Relaxed structures from a DFT study of interstitial O in Al2O3 (R-3c)

They can include metastable forms, forms that only their symmetry keeps from distorting, and reference structures, such as a clean host or a free molecule. Many lattices were held, and may come from another functional. Learned potentials proposed many of the starting structures, and made any amorphous part.

A supercell with the defect (32 Al and 49 O atoms, charge +1, net moment 1 μB), relaxed in r2SCAN:
81
Lattice="4.7596 8.2438 0 9.5191 0 0 4.7596 -2.7479 -8.6642" pbc="T T T"
Al 14.141 0.266 -8.651
Al 9.516 0.003 -8.423
Al 11.885 4.123 -8.423
Al 16.677 4.138 -8.425
O 12.534 -0.04 -7.663
O 5.784 -1.703 -7.561
O 10.438 -1.37 -7.581
O 7.815 -0.15 -7.587
O 10.232 1.477 -7.574
O 15.007 1.612 -7.647
O 8.058 2.746 -7.58
O 12.814 2.77 -7.589
O 10.244 3.976 -7.557
O 15.017 4.052 -7.598
O 12.647 5.601 -7.575
O 17.406 5.628 -7.563
O 5.091 -0.586 -7.202
Al 7.12 1.372 -6.756
Al 11.884 1.405 -6.73
Al 14.304 5.491 -6.736
Al 9.449 5.328 -6.613
Al 9.514 2.682 -6.251
Al 14.272 2.758 -6.271
Al 7.23 -1.439 -6.171
Al 11.883 -1.384 -6.246
O 3.995 -1.56 -5.358
O 8.836 -1.5 -5.393
O 6.439 0.068 -5.402
O 11.179 0.106 -5.416
O 8.592 1.338 -5.418
O 13.369 1.35 -5.448
O 6.403 2.612 -5.428
O 11.173 2.619 -5.408
O 8.785 4.158 -5.379
O 13.55 4.23 -5.414
O 10.974 5.471 -5.367
O 15.739 5.477 -5.419
Al 4.758 -0.025 -4.581
Al 9.539 -0.004 -4.555
Al 7.121 4.1 -4.575
Al 11.909 4.103 -4.557
Al 7.138 1.36 -4.097
Al 11.916 1.363 -4.101
Al 14.286 5.493 -4.08
Al 9.514 5.494 -4.028
O 3.308 0.003 -3.258
O 5.487 1.258 -3.264
O 10.258 1.257 -3.257
O 7.852 2.855 -3.263
O 5.673 4.117 -3.255
O 7.843 5.384 -3.254
O 8.071 0.004 -3.239
O 12.624 2.853 -3.245
O 10.449 4.114 -3.242
O 12.637 5.383 -3.24
O 10.252 6.985 -3.237
O 15.009 6.987 -3.241
Al 9.512 2.737 -2.499
Al 4.76 2.746 -2.417
Al 7.137 6.883 -2.413
Al 11.913 6.875 -2.403
Al 7.099 4.153 -1.953
Al 4.777 0.013 -1.948
Al 9.518 0.015 -1.915
Al 11.898 4.135 -1.919
O 8.772 4.143 -1.18
O 1.652 -0.092 -1.081
O 6.422 -0.098 -1.086
O 4.053 1.496 -1.1
O 8.787 1.546 -1.089
O 6.211 2.763 -1.098
O 10.948 2.762 -1.063
O 4.02 4.007 -1.072
O 6.396 5.627 -1.08
O 11.18 5.638 -1.098
O 8.584 6.918 -1.095
O 13.366 6.891 -1.065
Al 2.436 1.384 -0.306
Al 7.123 1.384 -0.256
Al 9.531 5.617 -0.26
Al 4.751 5.496 -0.238

A supercell with the defect (32 Al and 49 O atoms, charge +1, net moment 1 μB), relaxed in HSE06:
81
Lattice="4.7596 8.2438 0 9.5191 0 0 4.7596 -2.7479 -8.6642" pbc="T T T"
Al 14.133 0.281 -8.647
Al 9.516 0.004 -8.423
Al 11.884 4.125 -8.419
Al 16.677 4.14 -8.424
O 12.541 -0.043 -7.662
O 5.758 -1.704 -7.572
O 10.437 -1.369 -7.582
O 7.809 -0.153 -7.588
O 10.229 1.476 -7.574
O 15.002 1.612 -7.646
O 8.057 2.746 -7.58
O 12.814 2.771 -7.588
O 10.243 3.975 -7.555
O 15.017 4.055 -7.598
O 12.64 5.608 -7.57
O 17.406 5.624 -7.56
O 5.106 -0.612 -7.216
Al 7.117 1.374 -6.76
Al 11.885 1.399 -6.735
Al 14.306 5.491 -6.739
Al 9.442 5.312 -6.604
Al 14.271 2.757 -6.271
Al 7.241 -1.44 -6.16
Al 11.886 -1.383 -6.247
Al 9.515 2.674 -6.25
O 3.999 -1.563 -5.36
O 8.843 -1.499 -5.39
O 6.434 0.065 -5.409
O 11.181 0.106 -5.416
O 8.59 1.334 -5.419
O 13.369 1.35 -5.446
O 6.402 2.61 -5.428
O 11.174 2.617 -5.409
O 8.785 4.15 -5.373
O 13.551 4.231 -5.415
O 10.975 5.471 -5.371
O 15.74 5.477 -5.418
Al 4.757 -0.026 -4.581
Al 9.542 -0.003 -4.554
Al 7.119 4.098 -4.575
Al 11.91 4.102 -4.559
Al 7.138 1.358 -4.097
Al 11.918 1.364 -4.102
Al 14.288 5.494 -4.078
Al 9.513 5.496 -4.022
O 3.309 0.003 -3.258
O 5.488 1.257 -3.265
O 10.259 1.258 -3.257
O 7.851 2.855 -3.263
O 5.673 4.118 -3.255
O 7.842 5.385 -3.252
O 8.072 0.004 -3.24
O 12.624 2.853 -3.246
O 10.45 4.115 -3.242
O 12.637 5.383 -3.241
O 10.253 6.986 -3.236
O 15.01 6.989 -3.24
Al 9.511 2.737 -2.5
Al 4.762 2.747 -2.419
Al 7.138 6.884 -2.412
Al 11.915 6.875 -2.402
Al 7.098 4.155 -1.951
Al 4.78 0.013 -1.947
Al 9.517 0.017 -1.913
Al 11.897 4.136 -1.918
O 8.771 4.149 -1.182
O 1.652 -0.09 -1.08
O 6.424 -0.095 -1.085
O 4.055 1.497 -1.101
O 8.787 1.55 -1.09
O 6.208 2.766 -1.101
O 10.946 2.763 -1.063
O 4.019 4.007 -1.072
O 6.396 5.629 -1.079
O 11.181 5.64 -1.098
O 8.585 6.922 -1.093
O 13.366 6.892 -1.065
Al 2.441 1.385 -0.315
Al 7.123 1.391 -0.256
Al 9.534 5.623 -0.258
Al 4.751 5.497 -0.238

A supercell with the defect (32 Al and 49 O atoms, charge +1, net moment 1 μB), relaxed in PBEsol:
81
Lattice="4.7596 8.2438 0 9.5191 0 0 4.7596 -2.7479 -8.6642" pbc="T T T"
Al 14.142 0.261 -8.644
Al 9.515 0.002 -8.421
Al 11.884 4.123 -8.423
Al 16.677 4.136 -8.423
O 12.53 -0.04 -7.663
O 5.79 -1.704 -7.568
O 10.439 -1.37 -7.582
O 7.816 -0.152 -7.586
O 10.232 1.479 -7.575
O 15.009 1.614 -7.646
O 8.06 2.746 -7.578
O 12.817 2.768 -7.591
O 10.244 3.976 -7.557
O 15.016 4.049 -7.597
O 12.647 5.602 -7.578
O 17.405 5.63 -7.565
O 5.093 -0.587 -7.188
Al 7.121 1.37 -6.757
Al 11.884 1.407 -6.731
Al 14.304 5.492 -6.736
Al 9.449 5.333 -6.616
Al 14.273 2.759 -6.268
Al 7.228 -1.438 -6.172
Al 11.883 -1.38 -6.246
Al 9.513 2.684 -6.248
O 3.99 -1.562 -5.354
O 8.839 -1.5 -5.394
O 6.444 0.069 -5.399
O 11.179 0.11 -5.416
O 8.59 1.338 -5.418
O 13.369 1.351 -5.448
O 6.404 2.611 -5.427
O 11.175 2.621 -5.408
O 8.787 4.158 -5.374
O 13.55 4.233 -5.415
O 10.97 5.474 -5.368
O 15.738 5.478 -5.419
Al 4.759 -0.027 -4.586
Al 9.538 -0.003 -4.557
Al 7.12 4.101 -4.577
Al 11.909 4.106 -4.559
Al 7.138 1.361 -4.093
Al 11.916 1.364 -4.098
Al 14.286 5.494 -4.078
Al 9.513 5.492 -4.025
O 3.309 0.002 -3.259
O 5.486 1.257 -3.265
O 10.258 1.256 -3.256
O 7.849 2.857 -3.26
O 5.672 4.117 -3.255
O 7.84 5.383 -3.254
O 8.072 0.005 -3.239
O 12.623 2.854 -3.245
O 10.453 4.114 -3.243
O 12.636 5.382 -3.241
O 10.251 6.985 -3.238
O 15.007 6.989 -3.241
Al 9.512 2.738 -2.499
Al 4.76 2.746 -2.419
Al 7.136 6.883 -2.416
Al 11.913 6.874 -2.405
Al 4.776 0.012 -1.948
Al 9.518 0.016 -1.913
Al 11.898 4.133 -1.917
Al 7.099 4.15 -1.95
O 8.777 4.142 -1.185
O 1.652 -0.095 -1.082
O 6.421 -0.103 -1.087
O 4.055 1.496 -1.101
O 8.787 1.545 -1.089
O 6.21 2.762 -1.097
O 10.947 2.76 -1.065
O 4.021 4.004 -1.072
O 6.397 5.627 -1.081
O 11.181 5.636 -1.097
O 8.581 6.919 -1.096
O 13.365 6.89 -1.066
Al 2.434 1.384 -0.309
Al 7.123 1.38 -0.259
Al 9.53 5.616 -0.265
Al 4.751 5.496 -0.24

A supercell with the defect (32 Al and 49 O atoms, charge +1, net moment 1 μB), relaxed in RPBE:
81
Lattice="4.7596 8.2438 0 9.5191 0 0 4.7596 -2.7479 -8.6642" pbc="T T T"
Al 14.146 0.261 -8.644
Al 9.515 0.002 -8.42
Al 11.885 4.123 -8.423
Al 16.678 4.137 -8.423
O 12.53 -0.036 -7.665
O 5.778 -1.715 -7.585
O 10.435 -1.37 -7.582
O 7.816 -0.149 -7.586
O 10.233 1.474 -7.575
O 15.014 1.613 -7.647
O 8.056 2.746 -7.578
O 12.814 2.768 -7.59
O 10.247 3.977 -7.556
O 15.019 4.054 -7.597
O 12.651 5.598 -7.579
O 17.405 5.627 -7.565
O 5.092 -0.587 -7.181
Al 7.122 1.371 -6.756
Al 11.884 1.408 -6.73
Al 14.303 5.492 -6.736
Al 9.447 5.332 -6.616
Al 14.274 2.76 -6.269
Al 7.228 -1.436 -6.175
Al 11.881 -1.381 -6.246
Al 9.514 2.684 -6.248
O 8.836 -1.495 -5.395
O 6.444 0.067 -5.395
O 11.178 0.107 -5.416
O 8.594 1.338 -5.418
O 13.374 1.35 -5.448
O 6.402 2.615 -5.426
O 11.173 2.625 -5.408
O 8.785 4.155 -5.374
O 13.548 4.229 -5.416
O 10.973 5.477 -5.372
O 15.741 5.477 -5.419
O 3.983 -1.559 -5.349
Al 4.758 -0.027 -4.584
Al 9.539 -0.003 -4.557
Al 7.119 4.101 -4.576
Al 11.908 4.107 -4.561
Al 7.138 1.362 -4.092
Al 11.917 1.365 -4.098
Al 14.286 5.494 -4.078
Al 9.512 5.493 -4.024
O 3.305 0.003 -3.258
O 5.488 1.261 -3.265
O 10.261 1.26 -3.256
O 7.852 2.853 -3.259
O 5.668 4.117 -3.255
O 7.841 5.386 -3.253
O 8.069 0.006 -3.238
O 12.625 2.851 -3.245
O 10.449 4.115 -3.244
O 12.638 5.386 -3.242
O 10.254 6.982 -3.237
O 15.009 6.985 -3.242
Al 9.512 2.738 -2.498
Al 4.76 2.746 -2.419
Al 7.136 6.883 -2.416
Al 11.913 6.874 -2.405
Al 4.777 0.012 -1.948
Al 9.518 0.016 -1.913
Al 7.099 4.15 -1.949
Al 11.898 4.134 -1.918
O 8.776 4.144 -1.182
O 1.652 -0.093 -1.085
O 6.42 -0.098 -1.087
O 4.054 1.493 -1.1
O 8.787 1.541 -1.088
O 6.214 2.762 -1.097
O 10.952 2.76 -1.065
O 4.019 4.008 -1.072
O 6.395 5.622 -1.08
O 11.18 5.634 -1.098
O 8.586 6.918 -1.096
O 13.369 6.891 -1.065
Al 2.434 1.384 -0.312
Al 7.123 1.381 -0.26
Al 9.532 5.616 -0.264
Al 4.752 5.495 -0.24
